Relaxed structures: P-3m1 Sc2C(0001) on I4/mcm CuAl2(101)

7 cells of Sc2C(0001) on 3 of CuAl2(101), with [1-100] along [010]; the film is strained by +4.1% and −1.1% in the plane and +0.4% along its normal. The learned potential PET-MAD placed the film on the substrate, for up to three pairs of terminations. DFT then relaxed up to 6 Å on each side of the interface, with the rest of the substrate held and the rest of the film rigid, and the same atoms of each slab alone.

The interface (42 Al, 21 C, 21 Cu and 42 Sc atoms), relaxed in r2SCAN+rVV10:
126
Lattice="-3.6867 4.721 0 -7.2248 -9.442 0 0 0 40.32" pbc="T T F"
Al -9.953 -5.69 6.573
Al -5.087 -5.69 6.573
Al -3.908 -0.969 6.573
Cu -9.138 -3.355 6.768
Cu -4.272 -3.355 6.768
Cu -3.093 1.366 6.768
Al -7.863 -7.466 7.145
Al -6.683 -2.745 7.145
Al -5.504 1.976 7.145
Al -7.939 -4.984 8.334
Al -6.759 -0.263 8.334
Al -1.893 -0.263 8.334
Cu -10.396 -4.357 8.69
Cu -5.53 -4.357 8.69
Cu -4.351 0.364 8.69
Al -5.524 -6.88 9.048
Al -4.344 -2.159 9.048
Al -3.165 2.562 9.048
Al -8.013 -7.489 10.2
Al -6.834 -2.768 10.2
Al -5.655 1.953 10.2
Cu -6.757 -5.285 10.563
Cu -5.578 -0.564 10.563
Cu -0.712 -0.564 10.563
Al -9.186 -4.609 10.887
Al -4.32 -4.609 10.887
Al -3.141 0.112 10.887
Al -5.53 -6.909 12.073
Al -4.351 -2.188 12.073
Al -3.171 2.533 12.073
Cu -7.963 -6.218 12.413
Cu -6.784 -1.498 12.413
Cu -1.918 -1.498 12.413
Al -6.703 -4.025 12.753
Al -5.524 0.696 12.753
Al -0.658 0.696 12.753
Al -9.201 -4.622 13.917
Al -3.171 0.093 13.946
Al -4.353 -4.604 13.957
Cu -7.967 -2.392 14.272
Cu -3.12 -2.423 14.308
Cu -1.929 2.297 14.264
Al -6.717 -6.44 14.637
Al -4.367 2.959 14.638
Al -5.561 -1.688 14.684
Al -6.717 -4.032 15.798
Al -0.638 0.68 15.762
Al -5.553 0.714 15.937
Cu -9.176 -3.373 16.085
Cu -3.096 1.38 16.147
Cu -4.367 -3.325 16.197
Al -8.915 -5.936 16.506
Al -7.928 -1.13 16.532
Al -3.065 -1.125 16.532
Al -4.384 2.932 17.729
Al -6.634 -6.616 17.906
Al -5.57 -1.638 17.878
Cu -10.241 -4.498 18.007
Cu -5.579 -4.335 18.149
Al -7.904 -3.44 18.158
Cu -4.22 0.501 18.179
Al -1.719 0.979 18.197
Al -3.107 -3.375 18.291
Sc -6.977 -8.377 20.528
Sc -7.519 -5.024 20.516
Sc -8.102 -1.567 20.459
Sc -2.387 -0.987 20.453
Sc -2.928 2.392 20.508
Sc -4.959 -2.994 20.573
Sc -5.478 0.373 20.598
C -6.299 -6.582 21.72
C -9.439 -5.256 21.705
C -1.671 0.821 21.733
C -4.795 2.19 21.744
C -3.725 -4.586 21.783
C -6.856 -3.22 21.755
C -4.244 -1.19 21.764
Sc -8.227 -6.816 22.935
Sc -8.76 -3.431 22.924
Sc -4.139 3.982 22.929
Sc -5.635 -4.796 22.965
Sc -3.026 -2.761 22.962
Sc -6.188 -1.428 22.966
Sc -3.562 0.603 22.962
Sc -6.227 -6.644 25.98
Sc -9.366 -5.295 25.98
Sc -3.636 -4.621 25.98
Sc -6.775 -3.272 25.98
Sc -4.184 -1.249 25.98
Sc -1.593 0.775 25.98
Sc -4.732 2.123 25.98
C -8.135 -6.873 27.204
C -5.544 -4.85 27.204
C -8.683 -3.501 27.204
C -2.953 -2.826 27.204
C -6.092 -1.477 27.204
C -3.501 0.546 27.204
C -4.049 3.918 27.204
Sc -6.904 -8.447 28.431
Sc -7.452 -5.075 28.431
Sc -4.862 -3.051 28.431
Sc -8 -1.703 28.431
Sc -2.271 -1.028 28.431
Sc -5.409 0.321 28.431
Sc -2.818 2.344 28.431
Sc -6.259 -6.629 31.437
Sc -9.397 -5.28 31.437
Sc -3.668 -4.605 31.437
Sc -6.806 -3.257 31.437
Sc -4.215 -1.233 31.437
Sc -1.625 0.79 31.437
Sc -4.763 2.139 31.437
C -8.166 -6.862 32.7
C -5.575 -4.839 32.7
C -8.714 -3.49 32.7
C -2.984 -2.816 32.7
C -6.123 -1.467 32.7
C -3.532 0.557 32.7
C -4.08 3.929 32.7
Sc -6.938 -8.432 33.84
Sc -7.486 -5.06 33.84
Sc -4.895 -3.036 33.84
Sc -8.033 -1.687 33.84
Sc -2.304 -1.013 33.84
Sc -5.442 0.336 33.84
Sc -2.852 2.359 33.84

The strained slab of P-3m1 Sc2C(0001) alone (21 C and 42 Sc atoms), relaxed in r2SCAN+rVV10:
63
Lattice="-3.6867 4.721 0 -7.2248 -9.442 0 0 0 26.88" pbc="T T F"
Sc -6.69 -8.329 6.825
Sc -7.238 -4.957 6.825
Sc -4.647 -2.934 6.825
Sc -7.786 -1.585 6.825
Sc -2.056 -0.911 6.825
Sc -5.195 0.438 6.825
Sc -2.604 2.461 6.825
C -6.017 -6.521 7.889
C -9.156 -5.173 7.889
C -6.565 -3.149 7.889
C -3.974 -1.126 7.889
C -7.113 0.223 7.889
C -1.383 0.897 7.889
C -4.522 2.246 7.889
Sc -7.916 -6.757 9.225
Sc -5.325 -4.733 9.225
Sc -8.464 -3.385 9.225
Sc -2.735 -2.71 9.225
Sc -5.873 -1.361 9.225
Sc -3.283 0.662 9.225
Sc -3.83 4.034 9.225
Sc -5.937 -6.594 12.184
Sc -9.076 -5.245 12.184
Sc -6.485 -3.222 12.184
Sc -3.894 -1.199 12.184
Sc -7.033 0.15 12.184
Sc -1.303 0.825 12.184
Sc -4.442 2.173 12.184
C -7.846 -6.823 13.409
C -5.255 -4.8 13.409
C -8.393 -3.451 13.409
C -2.664 -2.776 13.409
C -5.803 -1.427 13.409
C -3.212 0.596 13.409
C -3.759 3.968 13.409
Sc -6.615 -8.397 14.635
Sc -7.163 -5.025 14.635
Sc -4.572 -3.001 14.635
Sc -7.711 -1.653 14.635
Sc -1.981 -0.978 14.635
Sc -5.12 0.371 14.635
Sc -2.529 2.394 14.635
Sc -5.969 -6.579 17.641
Sc -9.108 -5.23 17.641
Sc -6.517 -3.207 17.641
Sc -3.926 -1.183 17.641
Sc -7.065 0.165 17.641
Sc -1.335 0.84 17.641
Sc -4.474 2.189 17.641
C -7.876 -6.812 18.905
C -5.285 -4.789 18.905
C -8.424 -3.44 18.905
C -2.694 -2.765 18.905
C -5.833 -1.417 18.905
C -3.242 0.607 18.905
C -3.79 3.979 18.905
Sc -6.648 -8.382 20.044
Sc -7.196 -5.01 20.044
Sc -4.605 -2.986 20.044
Sc -7.744 -1.637 20.044
Sc -2.014 -0.963 20.044
Sc -5.153 0.386 20.044
Sc -2.562 2.409 20.044
